Relaxed surfaces of VMn4B3 (I4/mcm)

Miller indices refer to the conventional cell with roughly a = 5.5 Å, c = 10.1 Å. A slab's termination, or an adsorbate's site, needn't be the most stable one. Unless it was free, the lattice is the bulk crystal's, which may come from another functional.

A (105) slab (36 B, 48 Mn and 12 V atoms, net moment 99.8 μB), relaxed in r2SCAN with the first 40 atoms held:
96
Lattice="5.5183 0 0 -2.7592 14.6511 0 0 0 27.1699" pbc="T T F"
B 0.623 0.137 11.275
Mn -1.791 10.617 11.273
B 2.759 6.75 11.53
Mn 3.728 2.883 11.786
B 0.623 13.363 11.784
Mn 1.791 8.793 11.925
V 2.759 12.776 11.994
Mn 0.968 2.109 12.063
Mn -0.968 8.019 12.202
B -0.623 12.19 12.204
B 0 4.152 12.458
Mn 4.55 0.285 12.715
B 2.136 10.765 12.713
Mn 0.968 6.195 12.854
V 0 10.178 12.923
Mn -0.968 14.162 12.992
Mn 3.728 5.42 13.13
B 3.382 9.592 13.133
B 2.759 1.554 13.387
B 0.623 8.166 13.642
Mn 0.968 12.338 13.644
Mn 1.791 3.597 13.783
V 2.759 7.58 13.852
Mn -1.791 11.564 13.921
Mn 4.55 2.822 14.059
B -0.623 6.994 14.061
B 2.759 13.607 14.316
B 2.136 5.568 14.571
Mn 1.791 9.74 14.573
Mn 0.968 0.999 14.711
V 0 4.982 14.781
Mn -0.968 8.966 14.85
Mn 3.728 0.224 14.988
B 3.382 4.396 14.99
B 0 11.009 15.245
B 0.623 2.97 15.5
Mn 0.968 7.142 15.502
Mn -0.968 13.052 15.64
V 2.759 2.384 15.71
Mn 3.728 6.367 15.779
Mn 3.748 7.201 7.213
Mn 0.981 6.423 7.468
B 3.354 9.205 8.039
Mn 4.55 4.558 8.13
V 0.001 8.663 8.157
Mn 1.778 3.799 8.406
B 2.162 8.063 8.4
Mn -1.069 10.754 8.931
B -0.594 6.595 8.979
Mn 3.744 1.92 9.078
V 2.769 5.999 9.183
Mn 0.99 1.163 9.336
Mn 1.819 9.975 9.3
B 0.622 5.397 9.404
B 3.381 3.942 9.918
Mn 3.759 8.137 9.913
B 2.742 11.868 9.877
Mn 1.785 13.875 9.986
V 0.003 3.352 10.148
Mn 0.997 7.38 10.145
B 2.146 2.762 10.344
Mn -1.012 13.15 10.287
B 0.022 9.403 10.59
B 4.901 1.291 10.84
Mn -0.968 5.516 10.825
V 2.758 0.726 11.07
Mn 1.784 4.732 11.104
Mn 0.973 11.398 11.057
B 4.907 1.823 15.938
Mn 1.788 12.258 15.937
B 2.789 8.376 16.203
B 2.148 0.366 16.441
Mn 1.76 4.554 16.543
V 2.759 14.403 16.545
Mn -1.77 10.402 16.636
Mn 4.484 3.879 16.858
B -0.01 5.888 16.906
Mn 1.021 9.661 16.874
B 0.616 13.858 16.85
B -2.14 12.408 17.354
Mn 1.006 1.924 17.472
Mn -0.902 7.826 17.51
V 0.012 11.793 17.497
Mn 3.768 1.258 17.737
B 2.713 3.131 17.805
B 2.176 11.232 17.826
Mn 1.715 7.014 17.906
B -0.574 9.763 18.387
Mn -1.011 13.999 18.379
Mn 1.753 13.3 18.614
B 0.004 0.502 18.671
V 2.782 9.171 18.652
B 0.632 8.645 18.772
Mn -1.706 11.469 19.293
Mn 0.956 10.726 19.57
B 0.035 12.636 19.614

A (100) slab (24 B, 32 Mn and 8 V atoms, net moment 66.5 μB), relaxed in r2SCAN:
64
Lattice="5.5183 0 0 0 9.8653 0 0 0 24.7743" pbc="T T F"
Mn 1.663 1.586 7.367
Mn 3.855 3.347 7.367
Mn 3.855 6.519 7.367
Mn 1.663 8.279 7.367
B 3.18 0 7.626
B 2.338 4.933 7.626
V 5.319 0 8.074
V 0.199 4.933 8.074
B 0 2.466 8.487
B 0 7.399 8.487
B 1.98 0 8.852
B 3.539 4.933 8.852
Mn 3.653 1.38 9.238
Mn 1.866 3.552 9.238
Mn 1.866 6.313 9.238
Mn 3.653 8.485 9.238
Mn 0.928 1.403 10.064
Mn 4.591 3.529 10.064
Mn 4.591 6.336 10.064
Mn 0.928 8.462 10.064
B 4.874 0 10.355
B 0.645 4.933 10.355
V 2.718 0 11.007
B 2.759 2.466 11.033
V 2.8 4.933 11.007
B 2.759 7.399 11.033
B 0.584 0 11.634
B 4.934 4.933 11.634
Mn 4.522 1.4 11.975
Mn 0.996 3.532 11.975
Mn 0.996 6.333 11.975
Mn 4.522 8.465 11.975
Mn 1.763 1.4 12.799
Mn 3.755 3.532 12.799
Mn 3.755 6.333 12.799
Mn 1.763 8.465 12.799
B 3.343 0 13.141
B 2.175 4.933 13.141
B 0 2.466 13.741
B 0 7.399 13.741
V 5.478 0 13.768
V 0.041 4.933 13.768
B 2.114 0 14.419
B 3.404 4.933 14.419
Mn 3.687 1.403 14.71
Mn 1.831 3.529 14.71
Mn 1.831 6.336 14.71
Mn 3.687 8.462 14.71
Mn 0.893 1.38 15.536
Mn 4.625 3.552 15.536
Mn 4.625 6.313 15.536
Mn 0.893 8.485 15.536
B 4.739 0 15.923
B 0.78 4.933 15.923
B 2.759 2.466 16.288
B 2.759 7.399 16.288
V 2.56 0 16.7
V 2.958 4.933 16.7
B 0.421 0 17.148
B 5.097 4.933 17.148
Mn 4.422 1.586 17.407
Mn 1.096 3.347 17.407
Mn 1.096 6.519 17.407
Mn 4.422 8.279 17.407

A (201) slab (48 B, 64 Mn and 16 V atoms, net moment 130.8 μB), relaxed in r2SCAN:
128
Lattice="5.5183 0 0 0 20.4877 0 0 0 25.1887" pbc="T T F"
B 2.32 5.093 7.443
B 0.444 15.519 7.417
Mn 3.89 6.648 7.613
Mn 4.369 17.03 7.639
B 0.215 2.432 7.743
V 0.217 4.852 7.795
V 2.559 15.265 7.801
Mn 3.996 1.049 7.903
Mn 1.628 8.063 7.932
Mn 4.4 11.209 7.852
Mn 1.151 18.355 7.943
Mn 0.785 13.537 8.387
B 4.724 14.983 8.444
Mn 1.907 3.242 8.522
B 3.557 4.631 8.489
B 3.23 9.487 8.52
B 5.067 19.763 8.577
Mn 1.088 0.815 8.665
Mn 1.734 11.089 8.663
B 0.019 6.995 8.91
B 2.741 17.313 8.968
V 5.401 9.368 9.116
Mn 3.645 13.231 9.214
V 2.9 19.642 9.155
Mn 4.611 2.98 9.308
Mn 1.852 5.804 9.37
Mn 0.901 16.112 9.382
B 2.048 9.263 9.792
B 0.73 19.532 9.841
B 2.841 1.632 9.861
Mn 3.667 7.87 9.911
B 5.424 11.872 9.86
B 2.083 14.44 9.932
B 0.664 4.186 9.997
Mn 4.63 18.142 9.964
Mn 4.574 5.597 10.12
Mn 3.694 15.872 10.122
Mn 4.634 0.332 10.538
Mn 3.653 10.563 10.489
V 5.441 14.253 10.55
V 2.831 3.989 10.604
Mn 0.946 7.645 10.681
Mn 1.819 17.918 10.73
Mn 1.701 12.636 11.084
Mn 1.049 2.382 11.158
B 4.962 3.81 11.218
B 3.307 14.053 11.161
Mn 1.863 0.129 11.335
B 2.768 6.365 11.327
B 4.851 8.942 11.307
Mn 0.907 10.363 11.287
B 5.511 16.628 11.349
B 3.439 19.207 11.357
Mn 1.012 5.074 11.926
V 2.703 8.79 11.915
Mn 4.478 12.392 11.892
Mn 1.74 15.32 11.898
Mn 3.788 2.146 11.957
V 0.068 19.048 11.971
Mn 4.508 7.161 12.493
B 0.563 8.628 12.53
Mn 3.776 17.412 12.522
B 0.08 0.889 12.627
B 2.679 11.132 12.562
B 0.552 13.624 12.605
B 2.207 18.886 12.583
B 2.196 3.394 12.658
Mn 3.769 4.86 12.696
Mn 4.502 15.097 12.667
Mn 4.489 9.876 13.231
V 2.691 13.461 13.218
V 0.057 3.231 13.273
Mn 1.747 6.948 13.262
Mn 1.019 17.19 13.291
Mn 3.8 20.117 13.297
B 4.839 13.302 13.832
B 2.767 15.881 13.84
Mn 1.852 1.659 13.902
B 3.427 3.08 13.882
B 5.51 5.657 13.862
Mn 0.897 11.893 13.854
B 3.316 8.212 13.97
Mn 1.71 9.639 14.031
B 4.971 18.456 14.028
Mn 1.058 19.873 14.104
Mn 1.813 4.377 14.508
Mn 0.94 14.591 14.458
V 5.447 8.033 14.585
V 2.837 18.257 14.639
Mn 4.624 1.459 14.7
Mn 3.643 11.689 14.651
Mn 3.703 6.424 15.069
Mn 4.584 16.638 15.067
B 2.095 7.836 15.191
Mn 3.648 14.368 15.225
B 2.853 0.15 15.328
Mn 4.611 4.152 15.277
B 5.437 10.389 15.327
B 2.029 12.977 15.347
B 0.676 18.07 15.257
B 0.711 2.759 15.397
Mn 0.908 6.218 15.819
Mn 1.859 16.398 15.807
Mn 3.667 9.042 15.881
V 5.378 12.867 16.034
Mn 4.633 19.278 15.974
V 2.876 2.653 16.072
B 0.019 15.196 16.221
B 2.74 5.027 16.279
Mn 1.025 0.932 16.526
Mn 1.671 11.207 16.524
B 3.21 12.746 16.611
B 5.047 2.535 16.669
B 4.721 7.391 16.7
Mn 0.852 8.78 16.667
B 3.554 17.526 16.744
Mn 1.974 18.972 16.801
Mn 1.608 14.154 17.246
Mn 3.877 0.812 17.337
Mn 1.131 3.958 17.257
Mn 4.281 10.973 17.286
V 2.542 7.169 17.394
B 2.545 9.59 17.446
V 0.201 17.244 17.388
Mn 3.908 15.479 17.549
Mn 4.387 5.374 17.576
B 0.439 6.928 17.745
B 2.315 16.991 17.772

A (103) slab (48 B, 64 Mn and 16 V atoms, net moment 127.8 μB), relaxed in r2SCAN:
128
Lattice="5.5183 0 0 0 19.2714 0 0 0 25.8719" pbc="T T F"
Mn 3.753 8.066 7.247
Mn 3.698 3.948 7.449
B 2.897 6.074 7.596
Mn 1.067 7.347 7.63
B 3.399 10.278 7.608
Mn 3.759 17.196 7.591
B 0.517 0.895 7.745
V 2.736 0.321 7.845
V 0.039 9.788 7.832
B 2.2 9.257 8.207
Mn 4.488 12.037 8.163
B 4.909 18.985 8.179
Mn 1.628 2.454 8.307
Mn 1.797 15.355 8.591
Mn 1.864 11.349 8.7
Mn 4.49 1.717 8.755
Mn 4.547 5.856 8.828
B 5.437 3.811 8.912
B 2.752 13.349 8.927
Mn 4.498 14.703 9.039
B 2.152 17.595 8.975
Mn 1.739 5.093 9.094
B 4.957 7.942 9.056
V 0.007 17.079 9.242
V 2.788 7.44 9.46
Mn 0.987 0.024 9.605
B 3.377 16.525 9.636
Mn 3.797 9.669 9.671
B 0.645 6.88 9.754
Mn 1 8.989 10.04
Mn 3.722 18.64 10.012
B 2.724 1.445 10.118
B 0.052 11.07 10.086
Mn 3.676 3.502 10.181
Mn 0.985 13.134 10.151
B 0.606 15.222 10.435
Mn 3.766 12.388 10.545
Mn 0.935 2.803 10.593
B 3.361 5.592 10.562
V 2.756 14.701 10.826
V 5.498 5.068 10.901
Mn 1.788 16.96 11.013
Mn 4.561 7.331 11.131
B 4.901 14.155 11.133
B 2.109 4.531 11.194
Mn 4.558 16.25 11.439
Mn 4.52 1.138 11.502
B 2.773 8.694 11.533
Mn 1.815 10.749 11.509
B 5.499 18.334 11.452
Mn 1.782 6.608 11.551
Mn 1.767 0.43 11.899
Mn 4.585 10.06 11.937
B 2.158 12.844 11.91
B 4.866 3.221 11.966
V 0.025 12.322 12.237
V 2.73 2.691 12.27
Mn 0.978 14.581 12.493
B 0.593 2.144 12.578
Mn 3.707 4.94 12.593
B 3.407 11.777 12.556
Mn 0.987 8.394 12.945
Mn 3.746 13.867 12.927
B 2.762 15.954 12.884
Mn 3.71 18.034 12.854
Mn 0.951 4.227 13.018
B 0.003 6.307 12.988
B 3.352 0.845 13.294
B 0.647 10.484 13.315
Mn 0.948 17.321 13.279
Mn 3.737 7.68 13.379
V 5.489 0.299 13.602
V 2.784 9.939 13.635
Mn 1.826 12.201 13.935
B 2.107 19.04 13.906
Mn 4.526 2.56 13.973
B 4.917 9.417 13.962
B 0.014 13.567 14.339
Mn 4.541 15.653 14.321
Mn 1.761 1.851 14.369
B 2.74 3.928 14.419
Mn 1.799 6.011 14.433
Mn 4.574 11.512 14.363
B 2.142 8.106 14.739
Mn 1.802 14.93 14.741
B 4.868 17.73 14.678
Mn 4.548 5.301 14.858
V 5.515 7.56 15.046
V 2.739 17.193 14.971
Mn 3.694 0.187 15.279
Mn 1.007 9.873 15.327
B 0.601 16.669 15.31
B 3.366 7.039 15.437
Mn 3.744 9.127 15.72
Mn 0.917 18.759 15.691
B 5.483 1.544 15.754
B 2.811 11.191 15.786
Mn 3.759 13.272 15.832
Mn 0.963 3.621 15.86
B 3.404 15.381 16.118
B 0.618 5.736 16.236
Mn 1.038 12.592 16.201
Mn 3.746 2.965 16.267
V 0.029 14.821 16.412
V 2.766 5.182 16.63
Mn 1.739 7.558 16.833
B 2.198 14.319 16.816
Mn 4.498 17.168 16.778
B 4.911 4.666 16.897
B 5.511 8.912 16.945
Mn 1.788 16.406 17.044
B 2.678 18.45 16.96
Mn 1.731 1.273 17.117
Mn 4.623 10.913 17.172
Mn 4.556 6.906 17.281
Mn 4.387 0.536 17.565
B 2.15 3.276 17.693
Mn 1.729 10.224 17.709
B 4.959 13.004 17.665
V 5.495 2.668 18.027
V 2.798 12.473 18.04
B 3.276 2.094 18.127
Mn 3.826 14.914 18.242
Mn 0.999 5.065 18.281
B 0.64 11.983 18.264
B 0.138 16.187 18.276
Mn 0.939 18.313 18.423
Mn 0.994 14.195 18.625
